Relaxed point defects in Y3AlO6 (R-3)

Each is one defect in a periodic cell, named by the atoms that it adds and removes. Nearby atoms may have rearranged, and its site needn't be the most stable one. Unless it was free, the lattice is the bulk crystal's, which may come from another functional.

O in place of one Y atom (Al8O49Y23, charge -2, atomic moments summing to 0.9 μB), loosely relaxed in r2SCAN:
80
Lattice="0 0 -10.5754 -9.2454 5.3378 -3.5251 9.2454 5.3378 -3.5251" pbc="T T T"
O 0.572 9.184 -16.505
Y -1.441 8.892 -15.505
O 2.907 8.206 -14.873
O -3.984 6.436 -14.811
O -5.284 4.22 -13.353
O 4.006 4.239 -13.36
O -1.059 9.292 -13.35
O 7.632 5.392 -13.144
O 0.58 3.866 -12.967
O -1.573 5.527 -12.988
O 0.939 6.544 -12.965
Y -3.793 5.823 -12.681
Y 5.59 5.94 -12.698
Y 2.338 8.318 -12.748
Al 4.633 2.687 -12.337
Al 0.01 10.597 -12.315
Y -7.02 5.004 -11.984
Y 2.3 4.994 -11.987
Y -0.878 7.449 -11.994
Y -1.422 3.515 -11.921
O -5.618 6.762 -11.726
O 3.592 6.761 -11.712
O -3.104 7.766 -11.733
O 0.641 9.065 -11.367
O 2.976 2.915 -11.315
O -3.608 3.961 -11.292
O 5.661 4.015 -11.311
Al 4.573 7.996 -10.588
O -1.014 4.302 -9.986
O 1.649 5.107 -9.866
O -0.677 7.005 -9.856
O -7.588 5.101 -9.841
O 1.147 1.116 -9.706
O -4.04 6.528 -9.434
O 5.16 6.527 -9.399
O 3.084 8.207 -9.406
Y 2.229 2.938 -9.227
Y 6.026 4.457 -9.189
Y 0.853 8.553 -9.236
Y -3.078 4.371 -9.127
Al -0.078 5.476 -8.932
Y 3.146 6.154 -8.455
Y -6.029 6.164 -8.421
Y -2.375 7.691 -8.445
O -0.957 9.432 -8.299
O -3.22 2.457 -8.169
O -5.271 4.115 -8.182
O 3.992 4.071 -8.229
O 1.01 6.735 -7.852
O 0.4 2.82 -7.817
O 7.537 5.511 -7.759
O -1.689 5.637 -7.787
O 0.71 4.251 -7.612
Al 4.578 2.645 -7.058
O 3.549 6.635 -6.328
O -5.628 6.678 -6.298
O -2.96 7.768 -6.3
O -0.709 1.455 -6.071
O 3.049 2.862 -5.889
O -3.688 3.917 -5.893
O 5.535 3.895 -5.914
Y -2.297 5.674 -5.663
Y 1.401 7.118 -5.705
Y 0.807 3.065 -5.611
Y 6.925 5.674 -5.63
Al 4.603 7.992 -5.282
Y -2.411 2.333 -4.927
Y -5.487 4.813 -4.903
Y 3.736 4.801 -4.895
O -7.699 5.074 -4.794
O -0.983 4.08 -4.685
O 1.523 5.088 -4.667
O -0.594 6.767 -4.69
O 5.211 6.451 -4.271
O 1.078 1.263 -4.201
Al -0.012 5.306 -3.542
Al 9.196 5.355 -3.544
O -2.995 2.431 -2.796
Y 1.448 1.791 -2.087
O -0.599 1.437 -1.234

O in place of one Y atom (Al8O49Y23, charge -4, atomic moments summing to 0.9 μB), loosely relaxed in r2SCAN:
80
Lattice="0 0 -10.5754 -9.2454 5.3378 -3.5251 9.2454 5.3378 -3.5251" pbc="T T T"
O 0.558 9.132 -16.544
Y -1.434 8.857 -15.515
O 2.865 8.177 -14.871
Al -0.037 5.294 -14.032
O -5.304 4.236 -13.359
O -1.087 9.312 -13.389
O 7.611 5.35 -13.148
O -1.618 5.512 -12.985
O 0.493 3.829 -12.859
O 0.854 6.565 -12.836
Y 2.292 8.298 -12.753
Y -3.825 5.801 -12.683
Y 5.562 5.89 -12.743
Y 2.287 4.963 -12.088
Y -7.056 4.956 -12.003
Y -0.928 7.486 -11.984
Y -1.474 3.472 -11.918
O 3.586 6.723 -11.768
O -3.143 7.733 -11.76
O -5.661 6.724 -11.738
O 2.948 2.895 -11.35
O 0.595 9.104 -11.391
O -3.662 3.928 -11.291
O 5.646 3.979 -11.338
Al -4.688 7.931 -10.608
Al 4.548 7.925 -10.587
O -1.088 4.273 -9.996
O -7.589 5.075 -9.859
O 1.638 5.104 -9.927
O -0.746 6.976 -9.889
O 1.054 1.116 -9.629
O -4.032 6.468 -9.452
O 5.137 6.499 -9.401
O 3.057 8.17 -9.424
Y 0.819 8.548 -9.268
Y 2.157 2.941 -9.243
Y 5.99 4.445 -9.218
Y -3.109 4.336 -9.11
Al -0.071 5.387 -8.926
Y -2.38 7.649 -8.459
Y -6.071 6.123 -8.423
Y 3.068 6.08 -8.391
O 4.004 3.997 -8.303
O -0.993 9.421 -8.327
O -3.239 2.403 -8.176
O -5.292 4.065 -8.177
O 0.518 3.859 -7.915
O 0.887 6.813 -7.946
O 7.493 5.484 -7.786
O -1.717 5.592 -7.767
O 1.965 4.943 -6.699
O -5.637 6.627 -6.297
O 3.653 6.769 -6.35
O -2.95 7.719 -6.3
O -0.604 1.54 -6.15
O 5.525 3.854 -5.951
O 3.095 2.741 -5.866
O -3.677 3.879 -5.898
Y 0.831 3.204 -5.796
Y 1.397 6.972 -5.752
Y 6.897 5.649 -5.677
Y -2.304 5.639 -5.64
Al -0.014 0.015 -5.301
Al -4.628 7.997 -5.313
Al 4.593 7.986 -5.3
Y -2.316 2.272 -5.004
Y 3.678 4.786 -4.999
Y -5.494 4.76 -4.92
O -7.709 5.066 -4.78
O -0.926 4.093 -4.701
O -0.58 6.734 -4.673
O 1.612 5.109 -4.258
O 5.213 6.424 -4.299
O 1.075 1.262 -4.205
O -4 6.406 -4.242
Al 9.177 5.334 -3.543
O -2.944 2.439 -2.827
O 4.04 4.173 -2.84
Y 1.414 1.773 -2.119
O -0.623 1.397 -1.235

O in place of one Al atom (Al7O49Y24, charge +1), loosely relaxed in r2SCAN:
80
Lattice="0 0 -10.5754 -9.2454 5.3378 -3.5251 9.2454 5.3378 -3.5251" pbc="T T T"
O 0.613 9.205 -16.5
Y -1.437 8.819 -15.561
O 2.994 8.176 -14.872
O 5.242 6.425 -14.807
Al -9.223 5.35 -14.056
O -1.234 8.994 -13.431
O -1.556 5.55 -12.956
O 7.688 5.558 -12.967
O 0.582 3.925 -12.908
O 0.965 6.62 -12.949
Y -3.78 5.845 -12.754
Y 2.414 8.359 -12.8
Y 5.463 5.852 -12.687
Y -1.432 3.521 -11.985
Y -6.914 4.997 -11.988
Y 2.283 5.03 -11.954
Y -0.901 7.402 -11.982
O -5.559 6.779 -11.793
O 3.665 6.786 -11.723
O -3.084 7.758 -11.697
O -0.188 10.499 -11.731
O -3.592 3.979 -11.359
O 5.621 3.989 -11.364
O 2.959 2.92 -11.298
O 0.367 9.348 -11.157
Al -4.62 7.998 -10.606
Al 4.623 8.004 -10.588
O -1.045 4.036 -9.877
O -7.232 5.049 -9.889
O 1.687 5.132 -9.839
O -0.572 6.945 -9.825
O 0.964 1.223 -9.409
O 5.235 6.523 -9.426
O -4.039 6.56 -9.448
O 3.045 8.208 -9.434
Y 6.042 4.398 -9.289
Y 2.338 3.006 -9.18
Y -3.211 4.474 -9.225
Y 0.856 8.474 -8.979
Al 0.013 5.325 -8.834
Y -0.872 2.184 -8.461
Y -6.049 6.207 -8.473
Y -2.351 7.652 -8.467
Y 3.22 6.17 -8.437
O -3.102 2.46 -8.237
O 4.068 4.099 -8.242
O -5.196 4.117 -8.148
O -0.965 9.426 -8.137
O 0.652 3.801 -7.848
O -1.678 5.56 -7.829
O 1.05 6.646 -7.75
O 7.757 5.414 -7.675
O -2.968 7.761 -6.35
O -0.814 1.859 -6.347
O 3.608 6.63 -6.315
O -5.659 6.685 -6.293
O 3.075 2.899 -5.973
O -3.66 3.878 -5.892
O 5.602 3.916 -5.915
Y 0.81 3.214 -5.715
Y -2.279 5.661 -5.699
Y 1.452 7.123 -5.635
Y 6.924 5.664 -5.451
Al 4.629 7.97 -5.315
Y -2.355 2.37 -4.929
Y -5.471 4.805 -4.943
Y 3.749 4.777 -4.91
O -7.691 5.127 -4.657
O 1.542 5.104 -4.653
O -0.576 6.751 -4.724
O -0.983 4.122 -4.62
O -3.987 6.435 -4.297
O 1.168 1.556 -4.197
Al 0 5.334 -3.535
O -2.914 2.328 -2.775
O -5.228 4.182 -2.834
O 3.963 4.223 -2.795
Y 1.468 1.855 -2.046
Al 4.613 2.673 -1.788
O -0.566 1.45 -1.117

O in place of one Al atom (Al7O49Y24, charge -1), loosely relaxed in r2SCAN:
80
Lattice="0 0 -10.5754 -9.2454 5.3378 -3.5251 9.2454 5.3378 -3.5251" pbc="T T T"
O 0.57 9.223 -16.499
Y -1.473 8.809 -15.507
O -3.965 6.453 -14.803
O 5.228 6.492 -14.797
O 2.916 8.325 -14.845
Al 0.005 5.336 -14.096
O 3.952 4.245 -13.355
O -5.255 4.259 -13.363
O -1.323 8.87 -13.431
O -1.548 5.554 -12.979
O 7.686 5.551 -12.962
O 0.984 6.561 -13.018
O 0.569 3.94 -12.864
Y -3.75 5.898 -12.697
Y 5.462 5.867 -12.675
Y 2.321 8.352 -12.681
Al -4.634 2.703 -12.311
Al 4.626 2.681 -12.305
Y -6.95 5.021 -12.105
Y -1.458 3.545 -11.988
Y 2.283 5.034 -11.94
Y -0.811 7.457 -11.907
O -5.595 6.772 -11.731
O 3.649 6.824 -11.738
O -3.093 7.74 -11.583
O 5.608 4.033 -11.365
O 2.969 2.938 -11.266
O -3.61 4.04 -11.296
O 0.819 8.771 -11.233
Al -4.625 8.003 -10.526
O -9.064 5.436 -9.975
O -1.057 4.036 -9.87
O -7.574 5.38 -9.922
O 1.694 5.134 -9.811
O -0.664 6.861 -9.736
O 0.968 1.258 -9.492
O 5.212 6.543 -9.491
O -4.079 6.562 -9.351
O 3.119 8.211 -9.349
Y 2.356 3.033 -9.154
Y 6.076 4.398 -9.175
Y -3.223 4.506 -9.172
Y 0.875 8.479 -9.15
Al -0.006 5.344 -8.777
Y -0.853 2.192 -8.617
Y 3.232 6.192 -8.402
Y -2.34 7.659 -8.421
Y -6.07 6.288 -8.308
O -3.055 2.473 -8.194
O 4.047 4.111 -8.167
O -5.236 4.154 -8.166
O -0.969 9.443 -8.207
O 0.6 3.765 -7.822
O -1.698 5.523 -7.757
O 7.191 5.585 -7.718
O 1.062 6.628 -7.741
Al -0.027 10.653 -7.081
Al -4.624 2.67 -7.023
O -0.382 1.484 -6.486
O 3.595 6.699 -6.275
O -2.972 7.743 -6.306
O -5.618 6.675 -6.218
O 3.093 2.918 -5.925
O -3.659 3.871 -5.873
O 5.556 3.884 -5.793
Y 0.903 3.235 -5.641
Y -2.289 5.633 -5.643
Y 6.909 5.672 -5.63
Y 1.43 7.151 -5.638
Y -2.36 2.26 -4.854
Y -5.467 4.818 -4.907
Y 3.769 4.834 -4.876
O -0.571 6.715 -4.758
O -0.958 4.04 -4.665
O -7.696 5.114 -4.659
O 1.559 5.119 -4.664
O 1.256 1.717 -4.144
O -2.99 2.496 -2.767
Y 1.442 1.863 -2.053
O -0.618 1.464 -1.125

O in place of one Al atom (Al7O49Y24, charge -3), loosely relaxed in r2SCAN:
80
Lattice="0 0 -10.5754 -9.2454 5.3378 -3.5251 9.2454 5.3378 -3.5251" pbc="T T T"
O 0.613 9.222 -16.471
Y -1.463 8.822 -15.568
O 3 8.193 -14.958
Al -0.004 5.359 -14.107
O -1.242 8.969 -13.499
O 0.992 6.601 -13.059
O 0.581 3.947 -12.875
O -1.515 5.605 -12.925
O 7.705 5.587 -12.912
Y 2.439 8.382 -12.86
Y -3.718 5.894 -12.728
Y 5.474 5.863 -12.725
Y -1.432 3.549 -11.982
Y -6.894 5.021 -12.047
Y 2.288 5.045 -11.99
Y -0.786 7.546 -11.941
O -5.539 6.814 -11.84
O 3.652 6.808 -11.793
O -3.065 7.776 -11.648
O 5.607 4.016 -11.426
O 2.964 2.936 -11.317
O -3.604 4.044 -11.308
O 1.021 8.779 -11.219
O -0.222 9.491 -10.81
Al -0.01 0.027 -10.539
O -7.154 5.089 -9.969
O -1.05 4.044 -9.868
O 1.702 5.151 -9.874
O -0.633 6.861 -9.764
O 5.171 6.554 -9.577
O 0.963 1.258 -9.425
O -4.07 6.563 -9.426
O 3.093 8.222 -9.357
Y 2.348 3.031 -9.191
Y 6.104 4.436 -9.249
Y -3.217 4.511 -9.199
Y 0.836 8.518 -9.057
Al 0.009 5.341 -8.828
Y -0.881 2.214 -8.465
Y 3.232 6.188 -8.468
Y -2.351 7.657 -8.463
Y -6.116 6.239 -8.444
O -3.124 2.481 -8.314
O -5.199 4.13 -8.153
O 4.069 4.12 -8.242
O -1.008 9.424 -8.039
O 0.677 3.824 -7.869
O -1.688 5.533 -7.782
O 1.059 6.639 -7.764
O 7.004 5.626 -7.721
Al -4.637 2.68 -7.082
Al 4.628 2.677 -7.071
O -0.854 1.944 -6.4
O 3.625 6.647 -6.356
O -2.989 7.726 -6.354
O -5.628 6.655 -6.255
O 3.066 2.907 -6.021
O -3.67 3.89 -5.916
O 5.559 3.867 -5.828
Y 0.779 3.187 -5.681
Y -2.289 5.633 -5.675
Y 1.448 7.131 -5.666
Y 6.943 5.658 -5.65
Y -2.383 2.295 -4.916
Y -5.465 4.82 -4.941
Y 3.749 4.791 -4.946
O -0.574 6.742 -4.789
O 1.54 5.11 -4.693
O -0.99 4.126 -4.579
O -7.692 5.136 -4.628
O -3.948 6.45 -4.26
O 5.244 6.434 -4.273
O 1.246 1.703 -4.187
O -5.197 4.235 -2.831
O 3.942 4.233 -2.833
O -2.937 2.499 -2.719
Y 1.449 1.853 -2.117
Al -4.59 2.668 -1.8
Al 4.617 2.669 -1.79
O -0.587 1.457 -1.137

O in place of one Al atom (Al7O49Y24, charge -2, atomic moments summing to 0.9 μB), loosely relaxed in r2SCAN:
80
Lattice="0 0 -10.5754 -9.2454 5.3378 -3.5251 9.2454 5.3378 -3.5251" pbc="T T T"
O 0.624 9.216 -16.492
Y -1.449 8.822 -15.569
O 3.007 8.183 -14.918
O -1.234 8.967 -13.487
O 0.985 6.612 -13.021
O 0.578 3.952 -12.875
O -1.53 5.586 -12.939
O 7.708 5.582 -12.923
Y 2.412 8.39 -12.839
Y -3.739 5.873 -12.739
Y 5.476 5.86 -12.722
Y -1.435 3.541 -11.984
Y -6.895 5.014 -12.033
Y 2.295 5.039 -11.985
Y -0.832 7.488 -11.972
O -5.542 6.805 -11.836
O 3.654 6.808 -11.779
O -3.071 7.767 -11.67
O 5.621 4.011 -11.417
O 2.97 2.937 -11.312
O -3.599 4.021 -11.325
O 0.86 9.019 -11.23
O -0.413 9.493 -10.773
Al -4.617 8.009 -10.604
Al 0 0.034 -10.536
O -7.169 5.083 -9.956
O -1.049 4.058 -9.878
O 1.703 5.155 -9.869
O -0.596 6.903 -9.782
O 5.188 6.552 -9.531
O 0.97 1.25 -9.424
O -4.061 6.564 -9.434
O 3.063 8.22 -9.394
Y 6.097 4.421 -9.275
Y 2.349 3.026 -9.191
Y -3.226 4.503 -9.211
Y 0.85 8.5 -8.99
Al 0.014 5.341 -8.835
Y -0.875 2.215 -8.473
Y 3.234 6.182 -8.461
Y -2.352 7.655 -8.463
Y -6.113 6.247 -8.447
O -3.123 2.478 -8.302
O -5.211 4.129 -8.151
O 4.08 4.12 -8.249
O -1 9.421 -8.054
O 0.678 3.826 -7.872
O -1.682 5.544 -7.803
O 1.065 6.648 -7.755
O 7.163 5.601 -7.74
Al -4.633 2.677 -7.084
O -0.84 1.941 -6.405
O -2.978 7.731 -6.354
O 3.622 6.638 -6.344
O -5.624 6.657 -6.263
O 3.078 2.913 -6.02
O -3.67 3.889 -5.917
O 5.577 3.879 -5.855
Y 0.798 3.185 -5.688
Y -2.281 5.643 -5.684
Y 6.951 5.663 -5.608
Y 1.459 7.129 -5.645
Y -2.355 2.325 -4.935
Y -5.463 4.828 -4.948
Y 3.755 4.783 -4.936
O -0.567 6.742 -4.775
O 1.547 5.109 -4.673
O -0.984 4.126 -4.592
O -7.695 5.136 -4.649
O -3.947 6.444 -4.268
O 5.258 6.424 -4.272
O 1.238 1.692 -4.187
Al 0.001 5.349 -3.532
O -5.211 4.216 -2.836
O 3.955 4.229 -2.826
O -2.94 2.451 -2.743
Y 1.461 1.862 -2.118
Al -4.594 2.655 -1.799
Al 4.62 2.666 -1.79
O -0.583 1.456 -1.134

O in place of one Al atom (Al7O49Y24, charge -4, atomic moments summing to 0.9 μB), relaxed in r2SCAN:
80
Lattice="0 0 -10.5754 -9.2454 5.3378 -3.5251 9.2454 5.3378 -3.5251" pbc="T T T"
O 0.651 9.261 -16.387
Y -1.461 8.825 -15.613
O 3.015 8.203 -14.982
Al -0.014 5.383 -14.122
O -1.254 8.985 -13.517
O 0.998 6.583 -13.106
O 0.585 3.931 -12.89
O -1.491 5.618 -12.913
O 7.721 5.61 -12.884
Y 2.421 8.395 -12.823
Y -3.683 5.917 -12.737
Y 5.483 5.878 -12.743
Y -1.421 3.537 -11.991
Y -6.846 5.022 -12.03
Y 2.279 5.06 -12
O -5.517 6.829 -11.855
Y -0.747 7.604 -11.904
O 3.671 6.804 -11.804
O -3.067 7.797 -11.649
O 5.614 4.018 -11.456
O 2.97 2.938 -11.326
O -3.58 4.058 -11.323
O 1.041 8.662 -11.278
Al 0.031 0.026 -10.508
O -7.122 5.121 -9.971
O -1.031 3.978 -9.874
O 1.743 5.128 -9.875
O -1.099 9.261 -9.933
O -0.592 6.716 -9.822
O 5.177 6.567 -9.601
O 0.991 1.264 -9.435
O -4.065 6.565 -9.445
O 3.14 8.236 -9.361
Y 6.095 4.445 -9.278
Y 2.363 3.032 -9.2
Y -3.195 4.519 -9.213
Y 0.858 8.507 -9.191
Al 0.038 5.314 -8.837
Y -2.288 7.685 -8.585
Y -0.865 2.208 -8.46
Y 3.244 6.203 -8.478
Y -6.098 6.244 -8.446
O -3.109 2.489 -8.321
O -5.167 4.146 -8.163
O 4.07 4.132 -8.247
O 0.696 3.821 -7.867
O -1.666 5.525 -7.81
O 7.015 5.671 -7.814
O 1.088 6.652 -7.79
O -0.978 9.33 -7.79
Al -4.629 2.692 -7.1
Al 4.62 2.691 -7.072
O -0.848 1.969 -6.392
O 3.64 6.658 -6.372
O -3.006 7.728 -6.406
O -5.632 6.654 -6.256
O 3.047 2.905 -6.029
O -3.661 3.92 -5.937
O 5.483 3.876 -5.812
Y 0.788 3.189 -5.672
Y 6.953 5.627 -5.717
Y -2.286 5.668 -5.727
Y 1.456 7.161 -5.685
Y -2.394 2.334 -4.935
Y -5.458 4.826 -4.937
Y 3.738 4.821 -4.944
O -0.578 6.757 -4.823
O 1.526 5.122 -4.731
O -0.998 4.151 -4.586
O -7.695 5.114 -4.643
O 5.246 6.446 -4.274
O -3.93 6.468 -4.274
O 1.242 1.688 -4.177
O 3.929 4.243 -2.838
O -5.161 4.252 -2.843
O -2.928 2.501 -2.733
Y 1.454 1.85 -2.106
Al -4.578 2.671 -1.805
Al 4.626 2.675 -1.82
O -0.586 1.413 -1.15

Y in place of one O atom (Al8O47Y25, charge +1, atomic moments summing to 1.7 μB), loosely relaxed in r2SCAN:
80
Lattice="0 0 -10.5754 -9.2454 5.3378 -3.5251 9.2454 5.3378 -3.5251" pbc="T T T"
Al 0.027 10.639 -17.598
O 0.59 9.219 -16.455
Al -4.631 8 -15.846
Al 4.594 8.004 -15.817
Y -1.457 8.743 -15.518
O -3.97 6.451 -14.83
O 2.956 8.212 -14.822
O -1.078 9.24 -13.353
O -5.281 4.225 -13.345
O -1.552 5.581 -12.993
O 0.979 6.563 -12.97
O 0.591 3.901 -12.935
O 7.755 5.554 -12.796
Y 5.43 5.826 -12.802
Y -3.783 5.836 -12.716
Y 2.385 8.31 -12.698
Y -1.443 3.596 -12.012
Y 2.296 5.006 -11.962
Y -0.828 7.443 -11.956
Y -6.969 5.007 -11.899
O -5.576 6.764 -11.709
O 3.711 6.76 -11.733
O -3.076 7.666 -11.605
O 2.981 2.925 -11.298
O -3.615 4.011 -11.283
O 5.684 4.05 -11.252
O 0.653 9.106 -11.287
Y 7.387 6.023 -10.497
Al -4.673 7.921 -10.496
O -1.034 4.265 -9.975
O 1.721 5.157 -9.851
O -0.613 6.985 -9.808
O -7.432 5.052 -9.74
O 1.071 1.225 -9.515
O 5.273 6.563 -9.451
O 3.095 8.225 -9.428
O -4.064 6.56 -9.333
Y 2.4 3.018 -9.184
Y -3.2 4.51 -9.181
Y 0.87 8.542 -9.166
Y 5.951 4.293 -8.974
Y -0.717 2.379 -8.92
Al 0.031 5.432 -8.835
Al -9.058 5.308 -8.691
Y 3.201 6.217 -8.445
Y -2.333 7.69 -8.447
O -3.003 2.421 -8.28
Y -6.043 6.188 -8.348
O -5.167 4.092 -8.176
O -0.983 9.485 -8.156
O 3.974 4.103 -8.091
O 0.656 3.815 -7.891
O 7.497 5.645 -7.887
O -1.654 5.605 -7.802
O 1.064 6.698 -7.794
Al -4.601 2.672 -7.062
O 3.599 6.675 -6.319
O -2.978 7.778 -6.314
O -5.681 6.668 -6.242
O 3.04 2.828 -5.875
O -3.689 3.929 -5.906
O 5.59 3.903 -5.938
Y 0.763 3.139 -5.752
Y -2.278 5.661 -5.699
Y 6.955 5.683 -5.667
Y 1.457 7.141 -5.663
Y 3.729 4.774 -4.956
Y -5.495 4.829 -4.886
Y -2.482 2.508 -4.724
O -7.728 5.123 -4.699
O 1.529 5.087 -4.718
O -0.566 6.743 -4.718
O -0.975 4.105 -4.632
O 5.245 6.393 -4.295
O 1.036 1.342 -4.2
Al 0.023 5.328 -3.552
O 3.981 4.206 -2.804
O -2.969 2.454 -2.657
Y 1.428 1.839 -2.075
O -0.638 1.507 -1

Y in place of one O atom (Al8O47Y25, charge +3), loosely relaxed in r2SCAN:
80
Lattice="0 0 -10.5754 -9.2454 5.3378 -3.5251 9.2454 5.3378 -3.5251" pbc="T T T"
Al 0.046 10.631 -17.579
O 0.581 9.216 -16.443
Al 4.59 8.015 -15.837
Y -1.44 8.725 -15.497
O 2.966 8.208 -14.822
O -5.279 4.218 -13.352
O -1.024 9.442 -13.331
O 0.59 3.895 -12.953
O -1.549 5.589 -13.014
O 0.986 6.559 -12.971
Y 5.385 5.806 -12.884
O 7.747 5.572 -12.71
Y -3.784 5.832 -12.741
Y 2.382 8.303 -12.708
Al 0.136 10.583 -12.204
Y -1.445 3.62 -12.024
Y 2.294 4.995 -11.963
Y -6.957 4.989 -11.903
Y -0.804 7.416 -11.937
O -5.567 6.75 -11.698
O 3.747 6.757 -11.749
O -3.058 7.641 -11.614
O -0.646 1.533 -11.496
O 2.989 2.909 -11.331
O -3.607 4.015 -11.285
O 0.653 9.073 -11.275
O 5.807 4.201 -11.124
Y 7.176 6.047 -10.591
Al -4.685 7.881 -10.48
O -1.019 4.265 -9.983
O 1.72 5.138 -9.856
O -7.534 5.065 -9.763
O -0.623 6.983 -9.805
O 1.074 1.215 -9.479
O 5.31 6.568 -9.428
O 3.092 8.215 -9.44
O -4.071 6.561 -9.312
Y 2.434 3.003 -9.208
Y -3.202 4.528 -9.186
Y 0.862 8.54 -9.15
Y -0.681 2.407 -8.992
Y 5.969 4.282 -8.799
Al 0.033 5.438 -8.833
Y 3.183 6.213 -8.454
Y -6.08 6.162 -8.374
Y -2.338 7.696 -8.429
O -2.928 2.408 -8.216
O -5.157 4.081 -8.194
O 3.97 4.096 -8.083
O -0.994 9.498 -8.116
O 0.649 3.785 -7.902
O 7.519 5.661 -7.851
O -1.66 5.604 -7.801
O 1.062 6.688 -7.798
Al -4.626 2.689 -7.042
O -5.717 6.64 -6.281
O 3.601 6.674 -6.335
O -2.989 7.811 -6.282
O 5.619 3.913 -5.997
O 3.043 2.818 -5.87
O -3.676 3.903 -5.886
Y 0.799 3.161 -5.758
Y -2.283 5.656 -5.697
Y 1.463 7.14 -5.668
Y 6.977 5.694 -5.632
Al -4.681 7.93 -5.338
Y 3.733 4.774 -5.003
Y -5.505 4.815 -4.886
Y -2.428 2.5 -4.693
O -0.96 4.104 -4.662
O -7.741 5.131 -4.696
O 1.541 5.082 -4.732
O -0.563 6.748 -4.705
O 5.25 6.397 -4.333
O -3.994 6.459 -4.282
O 0.968 1.331 -4.25
Al 0.032 5.327 -3.562
O 4.007 4.185 -2.814
O -2.961 2.474 -2.678
Y 1.404 1.828 -2.107

Y in place of one O atom (Al8O47Y25, charge +5), loosely relaxed in r2SCAN:
80
Lattice="0 0 -10.5754 -9.2454 5.3378 -3.5251 9.2454 5.3378 -3.5251" pbc="T T T"
O 0.596 9.163 -16.469
Y -1.415 8.72 -15.47
O 2.982 8.178 -14.815
O 4.017 4.18 -13.332
O -0.94 9.456 -13.288
O -1.581 5.6 -13.086
O 0.57 3.89 -13.004
O 0.974 6.535 -12.948
Y 5.4 5.807 -12.809
Y -3.82 5.861 -12.769
O 7.799 5.556 -12.672
Y 2.389 8.261 -12.708
Al -4.655 2.687 -12.285
Y -1.469 3.684 -12.059
Al 0.196 10.465 -12.101
Y -6.939 4.945 -11.909
Y 2.267 4.966 -11.929
Y -0.818 7.385 -11.925
O -5.586 6.721 -11.654
O 3.735 6.734 -11.69
O -3.068 7.66 -11.663
O -0.647 1.581 -11.487
O 2.938 2.86 -11.353
O -3.624 4.044 -11.286
O 0.684 9.014 -11.21
O 5.985 4.465 -10.997
Y 7.302 6.087 -10.492
Al -4.675 7.894 -10.507
O -1.05 4.319 -10.026
O 1.642 5.035 -9.794
O -7.607 5.051 -9.783
O -0.647 7.001 -9.79
O 1.07 1.138 -9.479
O 5.342 6.61 -9.387
O 3.088 8.194 -9.4
O -4.048 6.593 -9.321
Y -0.743 2.357 -9.245
Y 2.392 2.933 -9.194
Y -3.207 4.537 -9.177
Y 0.866 8.492 -9.091
Al -0.036 5.449 -8.859
Y 5.975 4.348 -8.703
Y -6.07 6.15 -8.454
Y 3.169 6.175 -8.457
Y -2.347 7.723 -8.419
O -2.85 2.397 -8.17
O -5.168 4.06 -8.221
O 3.956 4.064 -8.128
O 7.678 5.891 -8.063
O -1.002 9.52 -8.114
O 0.496 3.464 -7.824
O -1.665 5.624 -7.806
O 1.051 6.596 -7.781
Al -4.642 2.692 -7.021
Al 0.079 10.58 -6.999
O -5.772 6.625 -6.361
O 3.635 6.652 -6.334
O -3.009 7.862 -6.257
O 5.684 3.985 -6.093
O -3.721 3.971 -5.922
O 3.099 2.874 -5.849
Y 0.903 3.266 -5.68
Y -2.287 5.694 -5.713
Y 1.483 7.119 -5.674
Y 7.004 5.737 -5.599
Al -4.768 7.861 -5.436
Y 3.806 4.806 -4.964
Y -5.549 4.832 -4.901
O -0.975 4.059 -4.739
O -7.775 5.137 -4.737
O 1.585 5.088 -4.704
O -0.542 6.73 -4.723
Y -2.604 2.618 -4.619
O 0.957 1.348 -4.372
O 5.315 6.381 -4.288
O -4.047 6.49 -4.317
Al 0.031 5.343 -3.566
O -5.274 4.202 -2.801
O -2.985 2.472 -2.622
Y 1.369 1.823 -2.163

Y in place of one O atom (Al8O47Y25, charge -1, atomic moments summing to 1.7 μB), loosely relaxed in r2SCAN:
80
Lattice="0 0 -10.5754 -9.2454 5.3378 -3.5251 9.2454 5.3378 -3.5251" pbc="T T T"
O 0.596 9.24 -16.521
Al 4.55 8.043 -15.802
Y -1.437 8.758 -15.564
O -3.934 6.453 -14.779
O 2.898 8.273 -14.831
O -1.258 9.075 -13.41
O -5.32 4.257 -13.321
O -1.562 5.571 -12.999
O 0.986 6.574 -12.981
O 0.613 3.913 -12.896
O 7.751 5.565 -12.92
Y 5.469 5.854 -12.786
Y -3.817 5.828 -12.668
Y 2.426 8.32 -12.702
Al 4.651 2.687 -12.291
Y -1.448 3.579 -12.028
Y 2.314 5.029 -11.95
Y -0.86 7.452 -11.994
Y -7.121 5.138 -11.835
O 3.726 6.782 -11.77
O -5.599 6.789 -11.707
O -3.111 7.681 -11.577
O 5.685 4.064 -11.356
O 0.65 9.113 -11.353
O -3.626 4.009 -11.26
O 3.054 2.996 -11.232
Al -4.68 7.93 -10.47
Y 7.586 5.985 -10.428
O -1.001 4.274 -9.997
O 1.131 1.273 -9.858
O 1.744 5.198 -9.846
O -0.626 6.971 -9.829
O -7.239 5.081 -9.631
O 5.218 6.524 -9.525
O -4.028 6.527 -9.354
O 3.102 8.217 -9.437
Y -3.147 4.473 -9.168
Y 0.874 8.515 -9.235
Y 2.353 3.046 -9.125
Y 5.878 4.259 -9.088
Y -0.682 2.3 -8.996
Al 0.023 5.435 -8.838
Al -8.797 5.426 -8.666
Y 3.214 6.227 -8.425
Y -2.323 7.673 -8.45
O -2.954 2.415 -8.214
Y -5.919 6.225 -8.245
O -0.982 9.456 -8.223
O -5.107 4.089 -8.135
O 3.951 4.116 -8.036
O 0.606 3.907 -7.903
O -1.665 5.602 -7.785
O 7.069 5.573 -7.777
O 1.059 6.731 -7.802
Al -4.569 2.656 -7.051
Al 0.028 10.614 -7.139
O 3.575 6.699 -6.303
O -2.974 7.747 -6.323
O -5.62 6.68 -6.136
O -3.679 3.898 -5.856
O 3.04 2.806 -5.848
Y 0.724 3.068 -5.822
O 5.526 3.849 -5.81
Y -2.277 5.638 -5.662
Y 1.451 7.169 -5.67
Y 6.848 5.669 -5.642
Y -5.487 4.8 -4.851
Y 3.679 4.768 -4.927
O -7.724 5.055 -4.811
Y -2.481 2.406 -4.721
O 1.506 5.084 -4.732
O -0.56 6.737 -4.738
O -0.974 4.069 -4.61
O 5.161 6.434 -4.269
O 1.209 1.351 -4.07
Al 0.035 5.306 -3.562
O 3.972 4.216 -2.805
O -3.022 2.496 -2.653
Y 1.478 1.859 -1.937
O -0.669 1.47 -1.139
